Relaxed surfaces of Ti2CBi (P63/mmc)

Miller indices refer to the conventional cell with roughly a = 3.3 Å, c = 13.5 Å. A slab's termination, or an adsorbate's site, needn't be the most stable one. Unless it was free, the lattice is the bulk crystal's, which may come from another functional.

A (0001) slab (4 Bi, 4 C and 8 Ti atoms), relaxed in r2SCAN:
16
Lattice="3.2883 0 0 0 5.6955 0 0 0 28.2837" pbc="T T F"
Bi 1.644 4.797 7.355
Ti 1.644 0.873 9.716
Ti 0 3.849 9.683
C 1.644 2.848 10.715
C 0 5.685 10.764
Ti 0 1.91 11.768
Ti 1.644 4.72 11.813
Bi 1.644 0.947 14.131
Bi 0 3.794 14.153
Ti 0 1.872 16.47
Ti 1.644 4.758 16.516
C 1.644 2.837 17.52
C 0 0 17.569
Ti 1.644 1.002 18.6
Ti 0 3.721 18.568
Bi 0 1.95 20.929

A (0001) slab (2 Bi, 2 C and 4 Ti atoms), relaxed in r2SCAN with the first 3 atoms held:
8
Lattice="3.2883 0 0 -1.6441 2.8477 0 0 0 25.925" pbc="T T F"
Bi 0 1.898 11.783
Ti 1.644 0.949 14.142
C 0 0 15.179
Ti 0 1.898 7.408
C 0 0 8.356
Ti 1.644 0.949 9.455
Ti 0 1.898 16.257
Bi 1.644 0.949 18.673

A (0001) slab (8 Bi, 8 C and 16 Ti atoms), relaxed in r2SCAN:
32
Lattice="3.2883 0 0 0 11.391 0 0 0 28.2837" pbc="T T F"
Bi 1.644 10.71 7.35
Bi 0 5.948 7.381
Ti 1.644 0.94 9.723
Ti 0 4.034 9.711
Ti 1.644 6.725 9.741
Ti 0 9.588 9.661
C 1.644 2.97 10.612
C 1.644 8.63 10.728
C 0 0.061 10.753
C 0 5.813 10.853
Ti 0 2.018 11.72
Ti 1.644 4.838 11.829
Ti 0 7.703 11.826
Ti 1.644 10.508 11.806
Bi 1.644 1.057 14.087
Bi 0 3.889 14.132
Bi 1.644 6.752 14.197
Bi 0 9.585 14.152
Ti 0 2.007 16.458
Ti 1.644 4.813 16.478
Ti 1.644 10.534 16.455
Ti 0 7.713 16.564
C 0 0.117 17.431
C 0 5.757 17.531
C 1.644 2.935 17.555
C 1.644 8.665 17.672
Ti 1.644 1.03 18.542
Ti 0 3.893 18.623
Ti 1.644 6.635 18.561
Ti 0 9.73 18.573
Bi 0 0.252 20.903
Bi 1.644 5.015 20.934
